Relaxed structures from a DFT study of these cases:
- (cyclopentadienyl)tris(dimethylamido)hafnium adsorbed on a full inhibitor layer of diethyl sulfide (bound by Et2S → C2H5S* + C2H5*; 2.5 per nm²) on bare Ru(0001)
- the reaction HfCp(NMe2)3 → C11H22HfN3* + H* (by C-H scission; HfCp(NMe2)3 = (cyclopentadienyl)tris(dimethylamido)hafnium) at a full inhibitor layer of diethyl sulfide (bound by Et2S → C2H5S* + C2H5*; 2.5 per nm²) on bare Ru(0001)
- the reaction HfCp(NMe2)3 → Hf(C5H5)(NMe2)2* + NMe2* (HfCp(NMe2)3 = (cyclopentadienyl)tris(dimethylamido)hafnium) at a full inhibitor layer of diethyl sulfide (bound by Et2S → C2H5S* + C2H5*; 2.5 per nm²) on bare Ru(0001)
- the reaction [C2H5S]* + HfCp(NMe2)3 → NMe2* + [C2H5S]Hf(C5H5)(NMe2)2 (HfCp(NMe2)3 = (cyclopentadienyl)tris(dimethylamido)hafnium) at a full inhibitor layer of diethyl sulfide (bound by Et2S → C2H5S* + C2H5*; 2.5 per nm²) on bare Ru(0001)
- (cyclopentadienyl)tris(dimethylamido)hafnium adsorbed on a full inhibitor layer of diethyl sulfide (bound by Et2S → C2H5S* + C2H5*; 2.5 per nm²), less one molecule per cell, on bare Ru(0001)
- the reaction HfCp(NMe2)3 → C11H22HfN3* + H* (by C-H scission; HfCp(NMe2)3 = (cyclopentadienyl)tris(dimethylamido)hafnium) at a full inhibitor layer of diethyl sulfide (bound by Et2S → C2H5S* + C2H5*; 2.5 per nm²), less one molecule per cell, on bare Ru(0001)

They can include metastable forms and reference structures, such as a clean host or a free molecule. Learned potentials proposed many of the starting structures, and made any amorphous part.

A slab (C27H63HfN3Ru100S4), relaxed in r2SCAN+rVV10 with the first 50 atoms held:
198
Lattice="13.485 0 0 -6.7425 11.6784 0 0 0 30" pbc="T T F"
Ru 0 1.557 6
Ru 2.697 1.557 6
Ru 5.394 1.557 6
Ru 8.091 1.557 6
Ru 10.788 1.557 6
Ru -1.349 3.893 6
Ru 1.348 3.893 6
Ru 4.045 3.893 6
Ru 6.742 3.893 6
Ru 9.439 3.893 6
Ru -2.697 6.229 6
Ru 0 6.229 6
Ru 2.697 6.229 6
Ru 5.394 6.229 6
Ru 8.091 6.229 6
Ru -4.046 8.564 6
Ru -1.349 8.564 6
Ru 1.348 8.564 6
Ru 4.045 8.564 6
Ru 6.742 8.564 6
Ru -5.394 10.9 6
Ru -2.697 10.9 6
Ru 0 10.9 6
Ru 2.697 10.9 6
Ru 5.394 10.9 6
Ru 1.348 0.779 8.126
Ru 4.045 0.779 8.126
Ru 6.742 0.779 8.126
Ru 9.439 0.779 8.126
Ru 12.136 0.779 8.126
Ru 0 3.114 8.126
Ru 2.697 3.114 8.126
Ru 5.394 3.114 8.126
Ru 8.091 3.114 8.126
Ru 10.788 3.114 8.126
Ru -1.349 5.45 8.126
Ru 1.348 5.45 8.126
Ru 4.045 5.45 8.126
Ru 6.742 5.45 8.126
Ru 9.439 5.45 8.126
Ru -2.697 7.786 8.126
Ru 0 7.786 8.126
Ru 2.697 7.786 8.126
Ru 5.394 7.786 8.126
Ru 8.091 7.786 8.126
Ru -4.046 10.121 8.126
Ru -1.349 10.121 8.126
Ru 1.348 10.121 8.126
Ru 4.045 10.121 8.126
Ru 6.742 10.121 8.126
Ru 5.389 1.544 10.245
Ru 10.806 1.553 10.248
Ru -1.352 3.89 10.247
Ru 1.353 3.886 10.244
Ru 4.039 3.875 10.231
Ru 0.001 6.223 10.236
Ru 5.408 6.226 10.246
Ru 8.097 6.221 10.231
Ru -4.046 8.559 10.229
Ru 4.043 8.559 10.235
Ru -5.399 10.909 10.248
Ru 2.704 10.899 10.232
Ru -0.01 1.545 10.255
Ru 2.695 1.556 10.265
Ru 8.07 1.564 10.269
Ru 6.747 3.897 10.251
Ru 9.443 3.904 10.256
Ru -2.699 6.227 10.255
Ru 2.687 6.219 10.252
Ru -1.35 8.568 10.264
Ru 1.335 8.56 10.269
Ru 6.742 8.551 10.259
Ru -2.692 10.897 10.252
Ru -0.013 10.915 10.253
Ru 5.382 10.919 10.255
Ru 1.389 0.805 12.298
Ru 4.01 0.776 12.294
Ru 9.428 0.79 12.27
Ru 0.02 3.077 12.289
Ru 2.664 3.098 12.293
Ru 5.406 3.093 12.307
Ru 8.119 3.131 12.295
Ru 10.801 3.118 12.279
Ru -1.363 5.418 12.333
Ru 1.361 5.42 12.325
Ru 4.049 5.397 12.284
Ru 6.663 5.411 12.344
Ru 8.044 7.745 12.318
Ru -2.714 7.788 12.32
Ru 0.009 7.806 12.341
Ru 2.694 7.778 12.316
Ru 5.412 7.776 12.323
Ru -4.064 10.144 12.314
Ru 1.309 10.119 12.279
Ru 4.036 10.115 12.299
Ru 6.742 10.132 12.27
Ru 6.848 0.77 12.371
Ru 12.149 0.777 12.423
Ru 9.441 5.389 12.353
Ru -1.355 10.17 12.358
C 5.433 4.748 14.03
S 0.046 6.203 14.031
S 4.046 8.546 14.019
S -4.135 8.576 14.009
C 8.105 0.335 14.134
H 9.254 0.455 14.115
H 4.314 5.087 14.098
H 5.314 3.616 14.193
N 12.149 0.618 14.377
C 9.235 4.952 14.45
H 1.289 10.927 14.383
H 6.346 10.406 14.464
C -1.571 10.622 14.463
H 8.821 3.939 14.605
H -1.111 11.595 14.633
H 10.879 2.25 14.717
H 8.426 5.644 14.692
H -2.634 10.762 14.676
H 3.067 3.078 14.834
C 6.135 11.287 15.099
H 7.877 2.2 15.228
H -2.246 4.519 15.23
H 0.082 9.439 15.226
C 11.555 1.585 15.266
H -2.723 6.204 15.316
H 6.135 6.334 15.321
H -1.452 8.618 15.28
C 7.737 1.129 15.393
C 10.389 5.181 15.413
C 5.957 5.26 15.376
C -0.983 9.595 15.412
H -6.388 11.668 15.47
H 6.894 4.769 15.64
H 6.699 0.975 15.685
C 0.65 5.821 15.746
H 1.727 5.996 15.678
H -1.161 2.204 15.751
H 7.067 8.408 15.802
C -4.331 8.912 15.829
H 4.259 1.2 15.894
C 3.075 2.993 15.932
H 0.482 4.745 15.854
C 3.968 8.43 15.864
H -4.422 9.999 15.897
H 1.947 9.156 16.037
H 5.549 10.92 15.96
H 10.969 1.083 16.057
H 5.203 2.676 16.148
H 3.734 7.385 16.081
H 3.175 10.416 16.14
H 8.365 0.833 16.245
H 5.239 5.069 16.184
H 4.975 8.645 16.226
S 1.484 2.181 16.323
H 3.09 4.009 16.333
H -3.395 8.607 16.299
C 4.262 2.173 16.392
H 8.11 7.105 16.373
C 7.957 8.184 16.394
C 2.94 9.387 16.423
H 10.064 5.032 16.455
H -1.102 9.899 16.465
H -1.081 6.531 16.832
H 0.254 7.684 16.782
C 0.005 6.626 16.851
H 7.778 8.488 17.43
H 4.229 2.004 17.471
H 2.911 9.324 17.514
H -5.692 10.992 17.566
H -1.406 3.127 17.707
H 0.358 6.244 17.814
H 12.196 0.406 18.279
H -1.693 4.774 18.252
H 4.186 4.217 18.549
H 2.455 4.596 18.477
C -5.913 11.435 18.523
C -1.386 3.775 18.589
Hf 1.195 2.251 18.782
C 13.081 0.344 18.897
C 3.251 4.209 19.127
N -0.066 3.803 19.187
H 11.33 3.415 19.294
N 2.93 2.869 19.605
H -3.983 11.261 19.607
C -5.013 11.586 19.598
H 4.933 2.33 19.975
H 3.362 4.916 19.961
H -0.281 5.718 20.048
C -0.271 0.842 20.217
C -0.022 4.686 20.329
C 3.962 2.381 20.488
C 1.05 0.582 20.646
H 12.45 1.354 20.783
H 0.975 4.695 20.773
H 3.722 1.385 20.855
H -0.736 4.381 21.112
H 4.091 3.045 21.355
H 1.468 0.857 21.603

A slab (C16H41NRu100S3), relaxed in r2SCAN+rVV10 with the first 50 atoms held:
161
Lattice="13.485 0 0 -6.7425 11.6784 0 0 0 30" pbc="T T F"
Ru 0 1.557 6
Ru 2.697 1.557 6
Ru 5.394 1.557 6
Ru 8.091 1.557 6
Ru 10.788 1.557 6
Ru -1.349 3.893 6
Ru 1.348 3.893 6
Ru 4.045 3.893 6
Ru 6.742 3.893 6
Ru 9.439 3.893 6
Ru -2.697 6.229 6
Ru 0 6.229 6
Ru 2.697 6.229 6
Ru 5.394 6.229 6
Ru 8.091 6.229 6
Ru -4.046 8.564 6
Ru -1.349 8.564 6
Ru 1.348 8.564 6
Ru 4.045 8.564 6
Ru 6.742 8.564 6
Ru -5.394 10.9 6
Ru -2.697 10.9 6
Ru 0 10.9 6
Ru 2.697 10.9 6
Ru 5.394 10.9 6
Ru 1.348 0.779 8.126
Ru 4.045 0.779 8.126
Ru 6.742 0.779 8.126
Ru 9.439 0.779 8.126
Ru 12.136 0.779 8.126
Ru 0 3.114 8.126
Ru 2.697 3.114 8.126
Ru 5.394 3.114 8.126
Ru 8.091 3.114 8.126
Ru 10.788 3.114 8.126
Ru -1.349 5.45 8.126
Ru 1.348 5.45 8.126
Ru 4.045 5.45 8.126
Ru 6.742 5.45 8.126
Ru 9.439 5.45 8.126
Ru -2.697 7.786 8.126
Ru 0 7.786 8.126
Ru 2.697 7.786 8.126
Ru 5.394 7.786 8.126
Ru 8.091 7.786 8.126
Ru -4.046 10.121 8.126
Ru -1.349 10.121 8.126
Ru 1.348 10.121 8.126
Ru 4.045 10.121 8.126
Ru 6.742 10.121 8.126
Ru 5.388 1.543 10.241
Ru -1.355 3.892 10.245
Ru 1.355 3.887 10.243
Ru 4.039 3.876 10.229
Ru 0.001 6.221 10.235
Ru 5.408 6.227 10.249
Ru 8.096 6.22 10.231
Ru -4.046 8.559 10.229
Ru 4.044 8.563 10.238
Ru -5.4 10.906 10.244
Ru -0.013 10.914 10.25
Ru 2.705 10.903 10.236
Ru -0.015 1.542 10.256
Ru 10.804 1.549 10.252
Ru 2.696 1.556 10.262
Ru 8.072 1.561 10.264
Ru 6.747 3.899 10.25
Ru 9.442 3.905 10.258
Ru -2.701 6.226 10.258
Ru 2.69 6.222 10.252
Ru -1.35 8.568 10.267
Ru 1.338 8.56 10.267
Ru 6.741 8.551 10.261
Ru -2.691 10.896 10.251
Ru 5.383 10.92 10.254
Ru 1.389 0.804 12.286
Ru 4.011 0.779 12.292
Ru 9.423 0.796 12.285
Ru 0.026 3.083 12.28
Ru 2.66 3.095 12.291
Ru 5.4 3.097 12.304
Ru 8.113 3.13 12.286
Ru 10.796 3.121 12.28
Ru -1.361 5.418 12.333
Ru 1.368 5.419 12.32
Ru 4.048 5.396 12.287
Ru 8.046 7.747 12.318
Ru -2.713 7.791 12.32
Ru 0.013 7.807 12.338
Ru 2.697 7.784 12.319
Ru 5.414 7.778 12.329
Ru -4.063 10.15 12.312
Ru 1.31 10.114 12.273
Ru 4.039 10.126 12.306
Ru 6.745 10.134 12.271
Ru 6.841 0.773 12.356
Ru 12.157 0.786 12.445
Ru 6.664 5.408 12.352
Ru 9.45 5.396 12.367
Ru -1.346 10.173 12.364
C 5.422 4.701 14.025
S 0.055 6.181 14.027
S -4.137 8.591 14.004
S 4.053 8.58 14.018
H 4.311 5.059 14.104
C 8.04 0.508 14.174
H 9.189 0.594 14.171
H 5.276 3.562 14.175
N 12.245 0.76 14.408
C 9.322 5.061 14.495
C -1.525 10.591 14.486
H 1.173 11.145 14.519
H 6.504 10.594 14.588
H 11.053 2.461 14.703
H 8.986 4.032 14.685
H 8.471 5.706 14.717
H -2.586 10.719 14.714
H -1.067 11.558 14.688
H 7.818 2.502 15.018
H 0.133 9.358 15.166
C 6.323 11.521 15.158
C 7.621 1.464 15.295
C 11.751 1.819 15.253
H -2.16 4.731 15.296
H -2.667 6.41 15.293
H -1.414 8.566 15.259
H 0.565 0.275 15.401
C 5.96 5.16 15.384
C -3.02 5.386 15.443
H 6.071 6.245 15.391
C -0.923 9.533 15.392
H 6.553 1.392 15.51
H -0.917 2.456 15.633
H 6.934 4.717 15.591
H 1.72 5.681 15.642
C 0.633 5.692 15.73
H 7.063 8.324 15.745
H 0.284 4.663 15.838
C -4.363 8.925 15.819
C 3.998 8.651 15.867
H -4.498 10.006 15.884
H 3.409 10.722 15.928
H 2.06 9.589 16.03
H 11.22 1.408 16.128
H 5.834 11.24 16.105
H 8.166 1.255 16.225
H 5.279 4.872 16.195
H 3.666 7.662 16.192
H 5.031 8.798 16.186
H -3.421 8.656 16.297
C 3.09 9.763 16.342
H 8.141 7.087 16.391
C 7.942 8.159 16.371
H 10.142 5.286 16.49
H -0.999 9.815 16.454
H 0.522 7.613 16.713
C 0.149 6.597 16.84
H -0.94 6.636 16.88
H 7.72 8.489 17.39
H 3.111 9.828 17.434
H 0.51 6.218 17.8

A molecule (C11H22HfN2S), relaxed in r2SCAN+rVV10:
37
C11H22HfN2S
C -1.385 2.061 -2.559
C 0.039 1.55 -2.454
S 0.122 -0.29 -2.469
H -1.976 1.705 -1.714
H -1.858 1.707 -3.475
H -1.402 3.155 -2.56
H 0.64 1.885 -3.301
H 0.523 1.929 -1.55
Hf 0.149 -0.666 -0.057
C -0.049 -3.066 -0.872
C 1.013 -3.027 0.06
C 0.471 -2.705 1.325
C -0.934 -2.566 1.177
C -1.253 -2.796 -0.178
H 0.041 -3.264 -1.929
H 2.06 -3.17 -0.163
H 1.028 -2.589 2.243
H -1.63 -2.321 1.965
H -2.236 -2.745 -0.622
C 2.07 0.423 1.939
N 1.866 0.246 0.514
C 3.056 0.571 -0.242
H 1.162 0.177 2.5
H 2.884 -0.211 2.322
H 2.323 1.466 2.181
H 3.907 -0.066 0.044
H 2.875 0.439 -1.308
H 3.362 1.613 -0.068
C -2.689 0.322 0.878
N -1.274 0.586 0.705
C -0.972 1.941 1.136
H -3.298 1.047 0.319
H -2.954 -0.672 0.52
H -2.989 0.398 1.934
H 0.09 2.159 1.023
H -1.245 2.096 2.191
H -1.535 2.679 0.545

A slab (C23H53HfN3Ru100S3), relaxed in r2SCAN+rVV10 with the first 50 atoms held:
183
Lattice="13.485 0 0 -6.7425 11.6784 0 0 0 27.5" pbc="T T F"
Ru 0 1.557 6
Ru 2.697 1.557 6
Ru 5.394 1.557 6
Ru 8.091 1.557 6
Ru 10.788 1.557 6
Ru -1.349 3.893 6
Ru 1.348 3.893 6
Ru 4.045 3.893 6
Ru 6.742 3.893 6
Ru 9.439 3.893 6
Ru -2.697 6.229 6
Ru 0 6.229 6
Ru 2.697 6.229 6
Ru 5.394 6.229 6
Ru 8.091 6.229 6
Ru -4.046 8.564 6
Ru -1.349 8.564 6
Ru 1.348 8.564 6
Ru 4.045 8.564 6
Ru 6.742 8.564 6
Ru -5.394 10.9 6
Ru -2.697 10.9 6
Ru 0 10.9 6
Ru 2.697 10.9 6
Ru 5.394 10.9 6
Ru 1.348 0.779 8.126
Ru 4.045 0.779 8.126
Ru 6.742 0.779 8.126
Ru 9.439 0.779 8.126
Ru 12.136 0.779 8.126
Ru 0 3.114 8.126
Ru 2.697 3.114 8.126
Ru 5.394 3.114 8.126
Ru 8.091 3.114 8.126
Ru 10.788 3.114 8.126
Ru -1.349 5.45 8.126
Ru 1.348 5.45 8.126
Ru 4.045 5.45 8.126
Ru 6.742 5.45 8.126
Ru 9.439 5.45 8.126
Ru -2.697 7.786 8.126
Ru 0 7.786 8.126
Ru 2.697 7.786 8.126
Ru 5.394 7.786 8.126
Ru 8.091 7.786 8.126
Ru -4.046 10.121 8.126
Ru -1.349 10.121 8.126
Ru 1.348 10.121 8.126
Ru 4.045 10.121 8.126
Ru 6.742 10.121 8.126
Ru 0.001 1.556 10.238
Ru 5.401 1.57 10.231
Ru 8.1 1.564 10.248
Ru 4.057 3.882 10.229
Ru 6.749 3.884 10.245
Ru -2.691 6.237 10.243
Ru 5.402 6.228 10.241
Ru 8.085 6.232 10.244
Ru -1.341 8.556 10.246
Ru 4.046 8.561 10.235
Ru 6.732 8.557 10.239
Ru -5.383 10.897 10.249
Ru -0.006 10.891 10.247
Ru 2.688 10.916 10.242
Ru 5.387 10.912 10.245
Ru 2.693 1.561 10.265
Ru 10.778 1.555 10.25
Ru -1.349 3.902 10.261
Ru 1.351 3.901 10.274
Ru 9.433 3.893 10.253
Ru 0.006 6.235 10.253
Ru 2.689 6.227 10.253
Ru -4.044 8.561 10.254
Ru 1.33 8.555 10.268
Ru -2.696 10.878 10.254
Ru 4.049 0.748 12.292
Ru 1.373 0.75 12.336
Ru 6.739 0.785 12.292
Ru 12.115 0.761 12.315
Ru -0.001 3.105 12.303
Ru 2.754 3.122 12.309
Ru 8.082 3.134 12.296
Ru 10.735 3.139 12.285
Ru 5.375 3.157 12.327
Ru -1.354 5.447 12.326
Ru 4.076 5.404 12.291
Ru 9.427 5.414 12.279
Ru 6.781 5.451 12.282
Ru -2.749 7.813 12.324
Ru 2.703 7.787 12.289
Ru 5.435 7.762 12.33
Ru 8.092 7.786 12.334
Ru -4.074 10.142 12.3
Ru 1.327 10.136 12.279
Ru 4.045 10.142 12.298
Ru 6.766 10.112 12.262
Ru -1.326 10.206 12.34
Ru 9.436 0.786 12.366
Ru 1.342 5.46 12.428
Ru -0.007 7.804 12.443
S -0.003 1.513 14.014
S 4.103 8.604 14.002
C -1.353 11.599 14.038
C 4.351 3.832 14.108
H 4.49 0.617 14.194
H 6.264 0.644 14.201
H 4.173 4.958 14.218
H 3.335 3.387 14.327
S -4.131 8.057 14.269
C 9.438 0.702 14.52
C 0.491 5.105 14.456
C -0.895 5.651 14.462
C 1.428 6.221 14.521
C -0.756 7.126 14.528
C 0.647 7.471 14.568
H 9.451 5.663 14.702
H 8.571 0.104 14.835
H 10.331 0.129 14.793
H 0.725 4.098 14.77
H 10.31 2.649 14.94
H -1.734 5.121 14.903
H 2.447 6.171 14.881
H -1.553 7.78 14.853
H 8.552 2.644 14.995
H 1.052 8.398 14.952
H 6.26 3.905 15.137
C 9.44 2.044 15.235
C 5.268 3.477 15.289
H 7.127 6.399 15.274
C 9.271 6.545 15.34
H -2.224 10.046 15.284
H -0.454 10.079 15.273
C -1.349 10.701 15.276
H 5.39 2.395 15.374
H 6.585 9.123 15.48
H 5.628 10.604 15.458
H 2.386 0.935 15.681
H -5.387 11.191 15.735
C 0.287 1.392 15.848
C 4.474 8.828 15.799
C 7.926 6.442 16.024
C 5.743 9.636 15.952
C 1.488 0.517 16.142
H -3.388 6.627 16.052
H 0.42 2.419 16.202
H 4.879 3.848 16.245
H 4.556 7.823 16.223
H 3.601 9.33 16.225
H -1.349 11.288 16.205
H 12.844 0.998 16.27
H 9.476 1.93 16.33
H 2.801 4.684 16.275
H 7.875 5.535 16.636
H -1.781 3.811 16.734
Hf 0.082 6.045 16.743
H 7.744 7.304 16.671
H 2.559 3.067 16.94
H 10.129 4.569 16.994
H 5.975 9.801 17.009
H -0.653 8.882 17.087
H 1.648 0.444 17.222
C 2.485 4.142 17.166
H 0.934 9.646 17.271
C -2.354 4.436 17.426
N 1.149 4.522 17.571
N -1.683 5.698 17.679
C 0.246 8.905 17.709
N 0.842 7.59 17.811
H 3.219 4.35 17.96
H 11.013 3.859 18.355
H -3.399 6.701 18.405
H 2.747 8.29 18.405
H 0.775 2.711 18.603
C -2.364 6.468 18.697
C 1.963 7.587 18.726
H -0.055 9.283 18.698
C 0.772 3.799 18.772
H 2.402 6.591 18.79
H -1.842 7.407 18.883
H -0.221 4.094 19.109
H 1.482 3.997 19.589
H -2.415 5.914 19.647
H 1.653 7.891 19.737

A slab (C23H53HfN3Ru100S3), relaxed in r2SCAN+rVV10 with the first 50 atoms held:
183
Lattice="13.485 0 0 -6.7425 11.6784 0 0 0 27.5" pbc="T T F"
Ru 0 1.557 6
Ru 2.697 1.557 6
Ru 5.394 1.557 6
Ru 8.091 1.557 6
Ru 10.788 1.557 6
Ru -1.349 3.893 6
Ru 1.348 3.893 6
Ru 4.045 3.893 6
Ru 6.742 3.893 6
Ru 9.439 3.893 6
Ru -2.697 6.229 6
Ru 0 6.229 6
Ru 2.697 6.229 6
Ru 5.394 6.229 6
Ru 8.091 6.229 6
Ru -4.046 8.564 6
Ru -1.349 8.564 6
Ru 1.348 8.564 6
Ru 4.045 8.564 6
Ru 6.742 8.564 6
Ru -5.394 10.9 6
Ru -2.697 10.9 6
Ru 0 10.9 6
Ru 2.697 10.9 6
Ru 5.394 10.9 6
Ru 1.348 0.779 8.126
Ru 4.045 0.779 8.126
Ru 6.742 0.779 8.126
Ru 9.439 0.779 8.126
Ru 12.136 0.779 8.126
Ru 0 3.114 8.126
Ru 2.697 3.114 8.126
Ru 5.394 3.114 8.126
Ru 8.091 3.114 8.126
Ru 10.788 3.114 8.126
Ru -1.349 5.45 8.126
Ru 1.348 5.45 8.126
Ru 4.045 5.45 8.126
Ru 6.742 5.45 8.126
Ru 9.439 5.45 8.126
Ru -2.697 7.786 8.126
Ru 0 7.786 8.126
Ru 2.697 7.786 8.126
Ru 5.394 7.786 8.126
Ru 8.091 7.786 8.126
Ru -4.046 10.121 8.126
Ru -1.349 10.121 8.126
Ru 1.348 10.121 8.126
Ru 4.045 10.121 8.126
Ru 6.742 10.121 8.126
Ru -0.004 1.557 10.241
Ru 5.403 1.57 10.23
Ru 8.089 1.558 10.241
Ru -1.346 3.898 10.242
Ru 4.057 3.879 10.233
Ru 6.736 3.885 10.246
Ru -2.693 6.225 10.248
Ru 5.401 6.227 10.247
Ru 8.082 6.222 10.241
Ru -4.044 8.566 10.238
Ru -1.346 8.557 10.245
Ru 4.047 8.566 10.232
Ru -0.003 10.891 10.25
Ru 2.694 1.561 10.262
Ru 10.787 1.564 10.251
Ru 1.351 3.901 10.273
Ru 9.441 3.891 10.252
Ru 0.006 6.231 10.254
Ru 2.683 6.225 10.251
Ru 1.33 8.559 10.255
Ru 6.741 8.555 10.253
Ru -5.383 10.905 10.259
Ru -2.696 10.889 10.252
Ru 2.69 10.9 10.256
Ru 5.379 10.905 10.254
Ru 1.368 0.766 12.327
Ru 4.049 0.759 12.29
Ru 6.728 0.764 12.297
Ru 9.444 0.774 12.304
Ru 12.122 0.757 12.323
Ru -0.014 3.105 12.309
Ru 2.748 3.124 12.31
Ru 8.089 3.129 12.309
Ru 10.682 3.112 12.331
Ru 5.359 3.16 12.331
Ru -1.362 5.448 12.333
Ru 4.068 5.405 12.289
Ru 9.421 5.439 12.282
Ru 6.778 5.467 12.283
Ru -2.71 7.796 12.301
Ru 2.706 7.792 12.282
Ru 5.436 7.754 12.331
Ru 8.06 7.751 12.333
Ru -4.061 10.149 12.332
Ru 1.33 10.141 12.286
Ru 6.74 10.12 12.265
Ru -1.309 10.211 12.326
Ru 4.038 10.153 12.335
Ru 1.332 5.459 12.43
Ru -0.011 7.803 12.439
S -0.009 1.496 14.016
C 9.484 2.426 14.043
S -4.103 8.554 14.014
S 4.083 8.566 13.99
C -1.323 11.598 14.033
C 4.317 3.838 14.108
H 4.5 0.584 14.202
H 6.281 0.671 14.183
H 9.416 1.3 14.228
H 8.387 2.741 14.188
H 4.136 4.962 14.218
H 3.294 3.39 14.312
C 0.457 5.138 14.48
C -0.91 5.717 14.483
C 1.43 6.223 14.516
C -0.736 7.19 14.509
C 0.681 7.5 14.546
H 0.663 4.128 14.8
H -1.513 7.865 14.837
H 2.446 6.147 14.882
H 1.112 8.428 14.894
H -1.756 5.221 14.951
H 11.257 2.86 15.246
H 6.174 3.978 15.216
C 10.175 3.013 15.274
C 5.203 3.488 15.314
H 9.984 4.086 15.299
H -2.075 10.008 15.306
H -0.312 10.154 15.258
C -1.245 10.717 15.279
H 5.383 2.413 15.368
H 7.738 6.706 15.646
H -5.655 11.023 15.686
H 2.206 0.69 15.827
C -4.263 8.258 15.845
H 7.071 8.32 15.841
C 4.127 8.625 15.84
C 0.125 1.265 15.855
H 5.579 10.213 15.911
H 3.908 10.765 15.951
H -3.432 7.599 16.112
H 4.801 7.821 16.146
C 1.248 0.304 16.184
H 12.635 0.896 16.177
H 9.791 2.578 16.208
C 7.872 7.656 16.17
H 3.116 8.377 16.174
H -1.27 11.309 16.205
H 0.278 2.261 16.277
H 4.754 3.802 16.265
H 2.632 4.573 16.309
H -4.111 9.227 16.324
C 4.587 9.988 16.31
Hf 0.139 6.256 16.745
H 2.212 2.988 16.964
H -0.034 9.21 17.036
H -2.183 4.463 17.09
C 2.247 4.064 17.194
H 9.955 5.604 17.247
H 7.776 7.49 17.248
H 1.662 9.685 17.203
H 1.309 0.139 17.265
H 4.63 10.028 17.403
N 0.954 4.589 17.585
C 0.861 9.071 17.646
C -2.573 5.289 17.69
N 1.213 7.67 17.741
N -1.611 6.37 17.776
H 2.988 4.191 17.999
H -3.012 7.795 18.477
H 3.17 8.028 18.468
H 0.376 2.836 18.623
H 0.645 9.493 18.639
H -2.797 4.883 18.688
C -2.037 7.359 18.744
C 2.262 7.459 18.717
C 0.481 3.92 18.783
H 2.528 6.404 18.775
H -1.313 8.169 18.819
H -0.484 4.317 19.095
H 1.189 4.052 19.616
H -2.149 6.911 19.743
H 1.943 7.787 19.718

A slab (C12H30Ru100S3), relaxed in r2SCAN+rVV10 with the first 50 atoms held:
145
Lattice="13.485 0 0 -6.7425 11.6784 0 0 0 25" pbc="T T F"
Ru 0 1.557 6
Ru 2.697 1.557 6
Ru 5.394 1.557 6
Ru 8.091 1.557 6
Ru 10.788 1.557 6
Ru -1.349 3.893 6
Ru 1.348 3.893 6
Ru 4.045 3.893 6
Ru 6.742 3.893 6
Ru 9.439 3.893 6
Ru -2.697 6.229 6
Ru 0 6.229 6
Ru 2.697 6.229 6
Ru 5.394 6.229 6
Ru 8.091 6.229 6
Ru -4.046 8.564 6
Ru -1.349 8.564 6
Ru 1.348 8.564 6
Ru 4.045 8.564 6
Ru 6.742 8.564 6
Ru -5.394 10.9 6
Ru -2.697 10.9 6
Ru 0 10.9 6
Ru 2.697 10.9 6
Ru 5.394 10.9 6
Ru 1.348 0.779 8.126
Ru 4.045 0.779 8.126
Ru 6.742 0.779 8.126
Ru 9.439 0.779 8.126
Ru 12.136 0.779 8.126
Ru 0 3.114 8.126
Ru 2.697 3.114 8.126
Ru 5.394 3.114 8.126
Ru 8.091 3.114 8.126
Ru 10.788 3.114 8.126
Ru -1.349 5.45 8.126
Ru 1.348 5.45 8.126
Ru 4.045 5.45 8.126
Ru 6.742 5.45 8.126
Ru 9.439 5.45 8.126
Ru -2.697 7.786 8.126
Ru 0 7.786 8.126
Ru 2.697 7.786 8.126
Ru 5.394 7.786 8.126
Ru 8.091 7.786 8.126
Ru -4.046 10.121 8.126
Ru -1.349 10.121 8.126
Ru 1.348 10.121 8.126
Ru 4.045 10.121 8.126
Ru 6.742 10.121 8.126
Ru -0.005 1.558 10.233
Ru 5.405 1.572 10.239
Ru 8.09 1.561 10.249
Ru -1.344 3.896 10.237
Ru 4.062 3.881 10.237
Ru 8.086 6.226 10.24
Ru -4.04 8.563 10.233
Ru -1.345 8.554 10.234
Ru 4.046 8.57 10.229
Ru -2.697 10.884 10.249
Ru 2.696 1.559 10.265
Ru 10.794 1.565 10.255
Ru 1.345 3.894 10.266
Ru 6.734 3.885 10.254
Ru 9.444 3.889 10.26
Ru -2.693 6.226 10.256
Ru 0 6.229 10.25
Ru 2.69 6.234 10.258
Ru 5.397 6.231 10.255
Ru 1.343 8.562 10.264
Ru 6.739 8.553 10.261
Ru -5.382 10.902 10.259
Ru -0.004 10.897 10.256
Ru 2.693 10.902 10.26
Ru 5.38 10.906 10.259
Ru 4.05 0.748 12.296
Ru 1.369 0.77 12.322
Ru 6.726 0.761 12.309
Ru 9.451 0.78 12.311
Ru 12.124 0.757 12.338
Ru 2.726 3.135 12.311
Ru 8.091 3.133 12.32
Ru 10.696 3.127 12.341
Ru -0.012 3.163 12.345
Ru -1.344 5.447 12.303
Ru 4.049 5.416 12.301
Ru 9.438 5.444 12.289
Ru 1.299 5.479 12.3
Ru 6.774 5.472 12.289
Ru 8.06 7.748 12.342
Ru -2.649 7.762 12.341
Ru -0.005 7.775 12.308
Ru 2.646 7.758 12.348
Ru 5.431 7.757 12.346
Ru -4.056 10.141 12.338
Ru 1.327 10.112 12.292
Ru 6.741 10.122 12.27
Ru -1.3 10.187 12.332
Ru 4.035 10.155 12.339
Ru 5.35 3.161 12.354
S 0.026 1.553 14.005
S -4.054 8.526 14
S 4.031 8.575 13.991
C 9.53 2.489 14.071
C 4.202 3.845 14.071
C -1.272 11.521 14.059
H 4.53 0.466 14.233
H 6.301 0.63 14.201
H 8.437 2.816 14.214
H 3.152 3.413 14.234
H 4.006 4.972 14.199
H 9.454 1.366 14.256
H 11.315 2.827 15.278
C 10.252 3.071 15.295
C 4.973 3.474 15.347
H 5.953 3.955 15.347
H 10.17 4.16 15.29
H -1.892 9.838 15.293
H -0.159 10.134 15.295
C -1.135 10.623 15.297
H 5.134 2.395 15.405
H 2.342 0.616 15.638
H 7.637 6.789 15.615
H 4.023 11 15.693
H -5.645 11.054 15.666
C 0.337 1.389 15.828
C -4.267 8.239 15.823
H 7.072 8.445 15.772
C 4.004 8.849 15.82
H 5.623 10.276 15.779
C 1.39 0.336 16.097
H -3.49 7.521 16.088
C 7.823 7.736 16.125
H 2.954 8.769 16.105
H 0.64 2.384 16.159
H 9.822 2.691 16.231
H 4.432 3.785 16.248
C 4.601 10.199 16.158
H -1.236 11.201 16.224
H -0.628 1.142 16.274
H 4.56 8.016 16.254
H -4.05 9.196 16.303
H 1.535 0.212 17.174
H 7.698 7.595 17.203
H 4.616 10.347 17.241
